Relaxed structures from a DFT study of these cases:
- Sn on Ga's site with added H near the interface of amorphous Al2O3 on amorphous InGaZnO4
- Sn on Ga's site near the interface of amorphous Al2O3 on amorphous InGaZnO4

They can include metastable forms and reference structures, such as a clean host or a free molecule. Learned potentials proposed many of the starting structures, and made any amorphous part.

A periodic cell (Al52Ga19In20O158SnZn20, net moment 1 μB), relaxed in r2SCAN:
270
Lattice="11 0 0 0 11 0 0 0 25.6374" pbc="T T T"
O 0.289 9.914 0.243
Ga 8.294 3.768 0.307
O 7.609 9.482 0.257
Zn 6.97 0.286 0.498
In 2.583 3.953 0.511
Zn 3.594 0.57 0.601
O 5.691 7.243 0.742
Ga 5.702 5.314 1.073
O 8.965 5.348 1.071
In 9.441 9.071 1.13
O 5.905 3.252 1.162
In 10.959 6.124 1.158
In 3.535 7.502 1.159
O 1.378 7.724 1.158
O 3.85 5.392 1.361
O 3.406 9.787 1.448
O 3.113 2.196 1.6
O 9.069 2.65 1.574
Zn 10.982 2.851 1.664
O 0.45 0.933 1.753
Zn 1.534 9.674 1.813
O 5.821 0.357 2.076
O 0.924 4.445 2.191
Ga 5.908 2.114 2.551
O 9.768 7.492 2.583
O 8.933 10.446 2.683
O 6.385 5.577 2.866
Zn 8.488 5.811 2.937
In 4.627 9.982 3.147
Ga 10.502 0.256 3.174
O 4.2 7.846 3.271
Ga 2.95 1.974 3.4
Zn 8.888 2.82 3.498
O 0.592 9.687 3.559
O 1.248 6.68 3.78
O 7.196 1.973 3.85
O 4.675 2.646 3.86
O 3.201 0.255 4.024
Zn 4.982 4.681 3.988
Ga 1.379 4.792 3.974
Ga 10.928 7.918 3.983
O 9.252 4.535 4.22
In 6.127 7.369 4.155
O 1.703 2.864 4.338
O 10.064 1.47 4.446
O 6.206 9.468 4.402
In 7.718 10.963 4.461
O 3.208 5.108 4.638
Zn 2.979 7.095 4.652
Zn 1.939 10.206 4.933
O 7.975 6.946 4.985
Ga 5.739 2.354 5.514
O 6.143 4.177 5.515
Zn 0.115 2.658 5.656
O 0.718 4.656 5.79
O 10.78 7.956 5.823
In 8.163 4.976 5.899
O 5.114 6.728 5.948
O 2.674 8.629 5.88
O 8.971 10.11 5.895
O 6.763 0.973 6.13
In 2.735 3.966 6.398
O 4.137 2.257 6.568
O 1.034 10.723 6.635
In 8.691 8.188 6.662
Zn 0.084 6.112 6.809
In 4.621 8.421 6.929
Zn 2.755 0.851 7.123
O 9.759 2.405 7.191
O 1.493 2.452 7.216
In 10.009 0.276 7.286
Zn 5.608 5.285 7.325
Sn 1.074 8.791 7.332
O 9.241 6.226 7.379
O 4.348 10.438 7.369
O 6.82 8.739 7.69
O 7.384 4.334 7.754
O 1.559 6.925 7.8
In 6.433 10.883 7.86
O 3.978 4.445 8.037
O 10.227 8.88 8.357
In 8.061 2.523 8.541
Ga 4.354 2.647 8.533
O 8.371 0.278 8.631
O 6.032 1.88 8.709
In 0.224 3.013 8.816
Zn 8.341 5.516 9.031
O 4.272 8.229 9.024
O 3.291 1.08 9.107
O 2.003 9.56 9.115
O 5.985 6.033 9.242
Ga 3.886 10.107 9.248
O 10.879 0.94 9.361
O 9.423 3.872 9.637
Zn 2.236 7.431 9.56
In 6.343 8.114 9.711
Zn 1.593 0.32 9.947
O 1.644 3.885 10.02
Ga 10.028 7.969 10.019
O 5.643 10.371 9.989
O 8.314 7.144 10.187
Ga 4.704 5.222 10.296
O 4.494 3.345 10.387
O 0.457 6.967 10.517
In 9.305 0.238 10.609
Zn 5.957 1.457 10.63
O 7.894 1.803 10.73
O 3.212 6.321 10.767
Ga 2.813 2.947 11.172
O 9.789 9.355 11.284
O 2.028 1.33 11.532
In 1.197 5.321 11.624
In 9.138 3.136 11.685
O 3.385 9.308 11.74
O 5.424 5.869 11.985
Zn 7.496 6.393 11.978
Ga 4.222 7.448 11.957
O 5.907 8.41 12.009
Zn 5.059 10.292 12.221
O 5.117 1.214 12.309
O 10.967 3.651 12.3
O 10.052 1.017 12.534
O 8.099 4.69 12.489
O 2.795 4.137 12.56
Ga 0.877 1.234 12.937
Ga 9.822 8.897 13.086
O 8.303 7.775 13.248
Ga 2.303 9.105 13.261
Zn 4.335 4.835 13.402
O 0.56 8.272 13.43
O 3.251 7.349 13.488
Ga 5.926 2.009 13.711
O 0.581 5.603 13.658
O 7.786 2.202 13.777
Ga 6.69 8.462 13.813
O 1.52 10.745 13.823
O 5.859 3.819 14.029
Al 0.054 3.987 14.102
Al 7.715 4.084 14.098
O 6.276 10.22 14.056
O 0.82 2.381 14.335
O 9.514 9.973 14.55
Al 0.644 6.984 14.655
In 9.303 1.092 14.766
O 9.408 3.818 14.86
O 7.437 5.597 15.072
O 3.098 9.243 15.069
O 5.715 7.621 15.237
O 4.112 5.696 15.318
Al 3.634 7.519 15.307
O 5.33 1.455 15.407
O 10.197 7.261 15.609
Al 1.918 10.452 15.569
O 1.973 6.782 15.746
Al 6.193 10.933 15.672
O 3.053 3.385 15.783
Al 5.799 5.72 15.843
O 0.669 4.249 16.009
Al 8.636 6.513 16.05
Al 9.818 9.011 16.04
Al 1.381 2.501 16.063
Al 2.452 5.044 16.054
O 7.84 0.314 16.221
O 2.227 0.985 16.286
O 8.169 8.275 16.33
O 0.463 9.692 16.343
Al 4.584 2.775 16.403
O 10.496 1.877 16.498
Al 9.776 3.576 16.676
O 5.714 4.129 16.791
O 5.523 9.762 16.793
Al 6.505 8.236 16.94
O 8.045 2.833 17.243
O 8.919 5.166 17.199
O 3.952 7.675 17.28
O 6.638 6.413 17.382
Al 7.257 4.355 17.63
O 2.73 10.181 17.718
Al 7.888 1.169 17.771
O 2.51 5.208 17.83
Al 4.181 9.319 17.845
O 4.271 1.957 17.919
O 1.525 2.592 18.033
Al 2.622 1.06 18.129
Al 0.985 9.606 18.055
Al 2.715 6.881 18.308
O 10.312 3.535 18.49
O 1.363 7.965 18.529
O 10.178 9.119 18.534
O 6.468 0.555 18.632
Al 10.869 1.803 18.627
Al 1.151 4.313 18.641
O 6.746 8.528 18.714
O 0.853 0.223 18.816
O 9.303 0.838 18.766
O 0.12 5.767 18.875
Al 9.456 5.075 19.204
Al 7.202 6.815 19.157
O 7.465 4.774 19.337
O 8.943 6.862 19.323
Al 10.697 7.463 19.258
Al 5.104 1.545 19.458
O 4.547 9.363 19.633
Al 9.472 10.316 19.646
Al 6.372 9.998 19.786
O 3.315 0.92 19.881
O 3.439 6.764 19.927
O 1.876 4.254 20.335
O 0.441 1.938 20.432
O 5.981 2.836 20.43
O 5.939 6.42 20.35
O 7.985 10.187 20.503
Al 0.967 0.217 20.702
Al 4.827 7.787 20.745
Al 6.147 4.653 20.784
O 2.064 9.77 20.84
O 5.557 0.388 20.864
O 9.777 4.738 20.933
Al 3.743 10.505 20.92
Al 2.936 5.5 21.045
O 0.111 7.504 20.987
O 10.439 10.383 21.076
Al 1.29 3.015 21.473
O 6.184 8.806 21.467
O 4.37 4.616 21.626
Al 6.595 1.697 21.804
Al 0.046 5.816 21.808
Al 1.663 8.19 21.774
O 3.604 8.225 22.028
Al 7.59 9.63 22.13
O 8.273 2.369 22.227
O 1.811 6.29 22.152
O 7.194 4.893 22.289
Al 8.879 4.229 22.383
O 0.997 0.496 22.513
O 2.694 2.485 22.498
O 0.426 3.986 22.638
O 3.851 10.936 22.725
Al 4.136 3.419 22.913
Al 10.609 10.256 22.865
O 6.974 0.119 22.983
O 9.055 9.093 22.991
O 5.625 2.484 23.091
O 9.771 5.975 23.08
Al 2.468 0.875 23.287
O 0.767 8.875 23.277
Al 6.59 5.784 23.705
O 5.027 6.442 23.656
Al 4.131 7.901 23.664
Al 5.335 10.814 23.688
Al 8.737 1.762 23.843
Al 9.271 7.488 23.785
O 10.004 0.545 24.175
O 9.32 3.567 24.194
O 7.572 7.189 24.224
Al 0.111 3.928 24.337
O 5.356 9.131 24.265
O 4.065 3.52 24.684
O 2.813 8.008 24.788
O 2.145 0.544 24.942
Al 5.723 2.686 24.983
Al 1.044 8.396 25.019
O 5.187 0.861 25.113
O 7.509 1.976 25.125
O 6.7 4.633 25.083
O 1.012 5.142 25.217
O 10.271 7.669 25.244
Al 6.552 8.242 25.24
O 0.569 2.57 25.359
Al 0.45 0.739 25.506

A periodic cell (Al52Ga19In20O158SnZn20, charge +1), relaxed in r2SCAN:
270
Lattice="11 0 0 0 11 0 0 0 25.6374" pbc="T T T"
Ga 8.294 3.773 0.303
O 7.6 9.484 0.27
O 0.275 9.921 0.253
Zn 6.959 0.289 0.487
In 2.582 3.959 0.508
Zn 3.578 0.578 0.587
O 5.689 7.259 0.765
Ga 5.697 5.326 1.071
O 8.964 5.352 1.079
In 10.955 6.131 1.15
In 9.433 9.075 1.128
O 5.896 3.261 1.17
In 3.529 7.507 1.155
O 1.373 7.733 1.167
O 3.847 5.398 1.373
O 3.404 9.799 1.452
O 3.106 2.199 1.601
O 9.064 2.659 1.582
Zn 10.978 2.859 1.654
O 0.447 0.942 1.756
Zn 1.53 9.687 1.807
O 5.85 0.356 2.099
O 0.912 4.452 2.201
Ga 5.918 2.119 2.551
O 9.762 7.5 2.589
O 8.935 10.444 2.699
O 6.381 5.588 2.875
Zn 8.488 5.811 2.935
In 4.63 9.989 3.139
Ga 10.501 0.265 3.172
O 4.194 7.857 3.279
Ga 2.954 1.976 3.398
Zn 8.891 2.83 3.5
O 0.594 9.698 3.561
O 1.246 6.689 3.795
O 7.199 1.987 3.862
O 4.678 2.646 3.859
O 3.207 0.259 4.032
Zn 4.977 4.678 3.977
Ga 1.38 4.801 3.972
Ga 10.929 7.93 3.975
In 6.116 7.373 4.149
O 9.237 4.545 4.233
O 1.72 2.87 4.353
O 6.2 9.469 4.406
O 10.068 1.477 4.45
In 7.708 10.968 4.451
O 3.208 5.114 4.635
Zn 2.979 7.099 4.658
Zn 1.942 10.207 4.927
O 7.957 6.958 4.996
Ga 5.736 2.355 5.511
O 6.128 4.184 5.521
Zn 0.111 2.665 5.655
O 0.715 4.656 5.788
O 10.773 7.969 5.817
In 8.143 4.989 5.902
O 5.102 6.74 5.947
O 2.668 8.637 5.884
O 8.961 10.119 5.893
O 6.756 0.971 6.125
In 2.732 3.942 6.373
O 4.135 2.243 6.564
O 1.024 10.723 6.627
In 8.689 8.197 6.661
Zn 0.08 6.122 6.788
In 4.619 8.428 6.929
Zn 2.753 0.846 7.127
O 1.485 2.444 7.215
O 9.753 2.409 7.192
In 10.004 0.283 7.28
Zn 5.591 5.288 7.329
Sn 1.068 8.798 7.327
O 9.238 6.233 7.37
O 4.346 10.436 7.363
O 6.82 8.738 7.689
O 7.381 4.344 7.756
O 1.546 6.935 7.79
In 6.432 10.886 7.856
O 3.962 4.439 8.008
O 10.222 8.891 8.348
In 8.057 2.531 8.545
Ga 4.351 2.653 8.529
O 8.37 0.282 8.622
O 6.031 1.887 8.703
In 0.22 3.012 8.818
Zn 8.348 5.52 9.031
O 4.267 8.233 9.018
O 3.297 1.072 9.104
O 1.999 9.563 9.101
O 5.967 6.04 9.235
O 10.883 0.933 9.339
Ga 3.888 10.107 9.251
O 9.421 3.872 9.635
Zn 2.228 7.426 9.55
In 6.332 8.118 9.713
Zn 1.596 0.322 9.946
O 1.633 3.901 10.008
Ga 10.02 7.981 10.014
O 5.662 10.367 9.959
O 8.304 7.158 10.168
Ga 4.702 5.231 10.312
O 4.479 3.359 10.372
O 0.444 6.971 10.497
In 9.31 0.249 10.598
Zn 5.961 1.437 10.619
O 7.894 1.805 10.713
O 3.207 6.334 10.762
Ga 2.803 2.965 11.166
O 9.776 9.366 11.271
O 2.018 1.347 11.518
In 1.181 5.334 11.622
In 9.129 3.128 11.702
O 3.384 9.332 11.726
O 5.419 5.883 11.984
Zn 7.492 6.409 11.986
Ga 4.218 7.462 11.952
O 5.906 8.421 11.99
O 5.118 1.223 12.293
O 10.962 3.661 12.293
Zn 5.043 10.301 12.266
O 10.051 1.028 12.503
O 2.789 4.159 12.546
O 8.096 4.702 12.472
Ga 0.872 1.247 12.93
Ga 9.818 8.921 13.083
O 8.297 7.799 13.23
Ga 2.296 9.119 13.254
Zn 4.322 4.847 13.413
O 0.552 8.286 13.413
O 3.243 7.369 13.476
O 0.559 5.622 13.645
Ga 5.926 2.024 13.698
O 7.79 2.216 13.747
Ga 6.688 8.473 13.815
O 1.516 10.76 13.811
O 5.858 3.833 14.01
O 6.256 10.23 14.046
Al 0.045 4.003 14.1
Al 7.709 4.106 14.088
O 0.803 2.39 14.327
O 9.507 9.996 14.544
Al 0.63 7.001 14.647
In 9.295 1.114 14.774
O 9.396 3.827 14.852
O 7.43 5.622 15.055
O 3.096 9.262 15.054
O 5.705 7.639 15.227
O 4.107 5.714 15.307
Al 3.626 7.537 15.302
O 5.322 1.473 15.389
O 10.185 7.282 15.602
Al 1.917 10.469 15.563
O 1.965 6.797 15.729
Al 6.178 10.949 15.666
O 3.046 3.403 15.77
Al 5.794 5.74 15.839
O 0.661 4.265 15.992
Al 2.442 5.061 16.048
Al 9.811 9.031 16.042
Al 1.374 2.517 16.056
Al 8.623 6.532 16.05
O 7.825 0.332 16.212
O 2.224 1.004 16.275
O 8.155 8.299 16.315
O 0.46 9.708 16.33
Al 4.577 2.792 16.393
O 10.487 1.893 16.491
Al 9.765 3.59 16.673
O 5.711 4.146 16.776
O 5.513 9.778 16.788
Al 6.498 8.256 16.939
O 8.037 2.845 17.237
O 8.909 5.179 17.19
O 3.942 7.689 17.273
O 6.636 6.433 17.372
Al 7.249 4.366 17.627
O 2.724 10.198 17.704
Al 7.878 1.181 17.768
O 2.5 5.224 17.822
Al 4.173 9.334 17.844
O 4.267 1.974 17.91
O 1.517 2.607 18.024
Al 0.979 9.621 18.044
Al 2.617 1.076 18.121
Al 2.708 6.896 18.307
O 10.304 3.549 18.484
O 1.356 7.982 18.525
O 10.168 9.132 18.513
O 6.459 0.569 18.629
Al 10.862 1.817 18.625
Al 1.146 4.326 18.641
O 6.737 8.543 18.712
O 0.848 0.235 18.811
O 9.296 0.848 18.758
O 0.115 5.78 18.873
Al 9.449 5.09 19.2
Al 7.195 6.83 19.154
O 7.455 4.79 19.332
O 8.937 6.877 19.314
Al 10.691 7.478 19.25
Al 5.097 1.563 19.453
O 4.539 9.378 19.632
Al 9.464 10.325 19.637
Al 6.365 10.014 19.785
O 3.312 0.937 19.872
O 3.431 6.776 19.925
O 1.873 4.265 20.334
O 0.435 1.949 20.427
O 5.972 2.853 20.432
O 5.934 6.437 20.351
O 7.979 10.199 20.5
Al 0.959 0.227 20.696
Al 4.819 7.802 20.743
Al 6.141 4.67 20.785
O 2.063 9.786 20.844
O 5.552 0.405 20.865
O 9.767 4.755 20.93
Al 3.739 10.526 20.915
Al 2.929 5.513 21.046
O 0.103 7.52 20.982
O 10.433 10.387 21.067
Al 1.283 3.025 21.47
O 6.173 8.823 21.472
O 4.364 4.635 21.637
Al 6.588 1.713 21.801
Al 0.035 5.832 21.802
Al 1.658 8.201 21.77
O 3.596 8.224 22.032
Al 7.584 9.643 22.127
O 8.266 2.383 22.229
O 1.798 6.299 22.151
O 7.188 4.905 22.294
Al 8.875 4.24 22.381
O 0.982 0.508 22.51
O 2.685 2.495 22.502
O 0.411 3.99 22.634
O 3.844 10.947 22.725
Al 4.129 3.428 22.913
Al 10.6 10.264 22.857
O 6.973 0.133 22.988
O 9.048 9.104 22.992
O 5.618 2.491 23.097
O 9.768 5.984 23.083
Al 2.456 0.881 23.281
O 0.759 8.885 23.279
Al 6.587 5.793 23.709
O 5.025 6.456 23.694
Al 4.125 7.913 23.668
Al 5.33 10.826 23.684
Al 8.725 1.767 23.841
Al 9.265 7.498 23.783
O 9.995 0.552 24.18
O 9.314 3.575 24.203
O 7.57 7.196 24.234
Al 0.106 3.934 24.333
O 5.348 9.145 24.273
O 4.061 3.528 24.688
O 2.806 8.021 24.796
O 2.13 0.543 24.938
Al 5.717 2.694 24.985
Al 1.036 8.407 25.017
O 5.184 0.866 25.123
O 7.503 1.986 25.131
O 6.698 4.646 25.095
O 1.01 5.145 25.221
O 10.265 7.676 25.248
Al 6.542 8.247 25.242
O 0.567 2.578 25.362
Al 0.436 0.746 25.499

A periodic cell (Al52Ga19In20O158SnZn20, charge +1), relaxed in HSE06:
270
Lattice="11 0 0 0 11 0 0 0 25.6374" pbc="T T T"
O 0.266 9.903 0.246
Ga 8.308 3.774 0.292
O 7.609 9.462 0.27
Zn 6.944 0.263 0.46
In 2.608 3.957 0.503
Zn 3.588 0.573 0.579
O 5.69 7.258 0.746
Ga 5.702 5.33 1.065
O 8.989 5.35 1.063
In 10.972 6.117 1.135
In 3.541 7.511 1.138
O 1.384 7.714 1.149
In 9.435 9.053 1.127
O 5.901 3.256 1.165
O 3.853 5.408 1.342
O 3.404 9.784 1.447
O 3.096 2.199 1.598
O 9.071 2.681 1.581
Zn 10.991 2.849 1.628
O 0.442 0.924 1.737
Zn 1.53 9.676 1.79
O 5.803 0.36 2.049
O 0.912 4.448 2.207
Ga 5.929 2.103 2.537
O 9.783 7.49 2.584
O 8.952 10.412 2.711
O 6.379 5.604 2.871
Zn 8.497 5.793 2.913
In 4.636 9.986 3.119
Ga 10.508 0.255 3.157
O 4.211 7.861 3.27
Ga 2.975 1.963 3.395
Zn 8.881 2.812 3.502
O 0.607 9.691 3.552
O 7.203 1.929 3.843
O 1.261 6.687 3.805
O 4.699 2.629 3.851
O 3.211 0.24 4.014
Zn 5.001 4.663 3.991
Ga 1.403 4.798 3.967
Ga 10.946 7.926 3.969
In 6.123 7.382 4.148
O 9.189 4.534 4.237
O 6.226 9.471 4.344
O 10.097 1.481 4.423
O 1.762 2.866 4.363
In 7.73 10.943 4.466
O 3.224 5.107 4.632
Zn 2.999 7.095 4.648
Zn 1.951 10.185 4.925
O 7.946 6.972 5.014
Ga 5.742 2.327 5.51
O 6.141 4.153 5.526
Zn 0.118 2.653 5.657
O 0.725 4.644 5.77
O 10.787 7.98 5.811
In 8.125 5.01 5.897
O 5.123 6.747 5.945
O 2.68 8.625 5.898
O 8.964 10.118 5.926
O 6.767 0.951 6.125
In 2.743 3.899 6.339
O 4.144 2.21 6.556
O 1.032 10.706 6.635
In 8.702 8.191 6.663
Zn 0.102 6.123 6.763
In 4.626 8.411 6.941
Zn 2.754 0.84 7.135
O 1.489 2.442 7.219
O 9.771 2.364 7.214
In 10.015 0.253 7.322
Zn 5.589 5.273 7.348
O 9.254 6.233 7.349
Sn 1.08 8.794 7.329
O 4.385 10.419 7.347
O 6.843 8.733 7.701
O 7.403 4.346 7.753
O 1.534 6.945 7.806
In 6.462 10.875 7.858
O 3.957 4.403 7.962
O 10.242 8.889 8.354
In 8.071 2.528 8.544
Ga 4.367 2.644 8.526
O 8.383 0.283 8.651
O 6.051 1.887 8.707
In 0.231 2.98 8.824
Zn 8.395 5.514 9.015
O 4.287 8.236 9.014
O 3.314 1.057 9.096
O 2.027 9.559 9.094
Ga 3.916 10.109 9.213
O 5.947 6.031 9.251
O 10.906 0.913 9.365
O 9.434 3.852 9.628
Zn 2.217 7.428 9.567
In 6.332 8.102 9.708
O 5.672 10.358 9.945
Zn 1.626 0.306 9.971
O 1.606 3.889 10.025
Ga 10.021 7.984 10.021
O 8.308 7.149 10.162
O 4.458 3.369 10.355
Ga 4.702 5.234 10.351
O 0.434 6.966 10.52
In 9.34 0.258 10.627
Zn 6.002 1.391 10.617
O 7.93 1.802 10.727
O 3.216 6.352 10.773
Ga 2.795 2.971 11.165
O 9.769 9.363 11.282
O 2.027 1.349 11.54
In 1.176 5.329 11.635
In 9.132 3.146 11.701
O 3.376 9.321 11.783
O 5.416 5.885 12.007
Zn 7.491 6.4 11.995
Ga 4.212 7.467 11.978
O 5.899 8.415 11.995
O 5.165 1.214 12.3
O 10.943 3.685 12.305
Zn 5.024 10.299 12.302
O 10.075 1.024 12.531
O 2.801 4.175 12.527
O 8.081 4.687 12.482
Ga 0.894 1.23 12.963
Ga 9.814 8.902 13.09
O 8.285 7.799 13.232
Ga 2.291 9.101 13.299
Zn 4.324 4.841 13.434
O 0.546 8.273 13.44
O 3.25 7.355 13.507
Ga 5.938 2.018 13.718
O 0.589 5.611 13.663
O 7.798 2.209 13.777
Ga 6.678 8.463 13.823
O 1.521 10.745 13.852
O 5.863 3.823 14.029
Al 0.051 4 14.11
Al 7.717 4.096 14.104
O 6.245 10.213 14.071
O 0.854 2.416 14.321
O 9.504 9.984 14.546
Al 0.633 6.984 14.668
In 9.283 1.093 14.785
O 9.406 3.84 14.859
O 7.433 5.607 15.073
O 3.085 9.238 15.087
O 5.715 7.624 15.242
O 4.111 5.7 15.333
Al 3.624 7.516 15.327
O 5.324 1.463 15.403
O 10.175 7.262 15.602
Al 1.917 10.448 15.608
Al 6.174 10.938 15.685
O 3.052 3.394 15.793
O 1.964 6.778 15.755
Al 5.8 5.723 15.854
O 0.665 4.253 16.014
Al 9.81 9.009 16.026
Al 1.376 2.509 16.061
Al 2.442 5.046 16.07
Al 8.615 6.518 16.075
O 7.821 0.323 16.221
O 2.218 0.995 16.291
O 8.163 8.287 16.337
Al 4.581 2.781 16.411
O 0.445 9.688 16.353
O 10.482 1.883 16.458
Al 9.775 3.578 16.674
O 5.719 4.132 16.794
O 5.513 9.762 16.802
Al 6.499 8.241 16.948
O 8.047 2.833 17.246
O 8.916 5.163 17.205
O 3.944 7.673 17.285
O 6.652 6.418 17.377
Al 7.26 4.351 17.634
O 2.712 10.178 17.697
Al 7.886 1.171 17.774
O 2.498 5.211 17.84
Al 4.167 9.319 17.846
O 4.267 1.957 17.921
O 1.512 2.591 18.034
Al 2.614 1.063 18.129
Al 0.967 9.601 18.065
Al 2.707 6.882 18.315
O 10.31 3.533 18.488
O 1.357 7.964 18.54
O 6.467 0.56 18.636
Al 10.872 1.807 18.647
Al 1.143 4.312 18.648
O 10.181 9.116 18.555
O 6.727 8.52 18.721
O 0.851 0.222 18.823
O 9.308 0.837 18.756
O 0.116 5.764 18.892
Al 9.451 5.077 19.205
Al 7.199 6.811 19.16
O 7.455 4.778 19.339
O 8.939 6.859 19.319
Al 10.691 7.462 19.268
Al 5.1 1.544 19.459
O 4.536 9.369 19.63
Al 9.473 10.321 19.647
Al 6.365 9.998 19.788
O 3.316 0.914 19.872
O 3.443 6.761 19.926
O 1.88 4.252 20.338
O 0.448 1.937 20.437
O 5.972 2.84 20.435
O 5.941 6.423 20.361
O 7.983 10.187 20.492
Al 0.962 0.214 20.707
Al 4.826 7.791 20.738
Al 6.143 4.657 20.792
O 2.059 9.77 20.848
O 5.555 0.394 20.867
O 9.768 4.739 20.934
Al 3.736 10.504 20.914
Al 2.935 5.503 21.045
O 0.102 7.504 20.995
O 10.431 10.391 21.079
Al 1.296 3.016 21.473
O 6.176 8.822 21.46
O 4.366 4.622 21.642
Al 6.594 1.707 21.798
Al 0.042 5.813 21.8
Al 1.657 8.185 21.772
O 3.602 8.216 22.024
O 1.804 6.29 22.144
Al 7.59 9.636 22.119
O 8.268 2.378 22.229
O 7.19 4.893 22.299
Al 8.876 4.234 22.384
O 0.987 0.493 22.515
O 2.69 2.481 22.508
O 0.424 3.985 22.632
O 3.844 10.935 22.716
Al 4.137 3.41 22.911
Al 10.602 10.252 22.861
O 6.982 0.126 22.977
O 9.048 9.091 22.985
O 5.624 2.479 23.093
O 9.774 5.97 23.08
Al 2.459 0.865 23.281
O 0.758 8.871 23.278
Al 6.593 5.788 23.71
O 5.042 6.467 23.69
Al 4.134 7.916 23.659
Al 5.337 10.824 23.658
Al 8.727 1.759 23.836
Al 9.277 7.487 23.775
O 9.991 0.539 24.17
O 9.32 3.565 24.195
O 7.582 7.188 24.224
Al 0.115 3.911 24.326
O 5.361 9.146 24.257
O 4.075 3.518 24.683
O 2.814 8.02 24.786
O 2.132 0.525 24.935
Al 5.727 2.683 24.98
Al 1.04 8.397 25.012
O 5.186 0.858 25.097
O 7.509 1.979 25.126
O 6.709 4.649 25.102
O 1.023 5.103 25.23
O 10.272 7.663 25.242
Al 6.548 8.236 25.223
O 0.558 2.55 25.342
Al 0.436 0.728 25.487
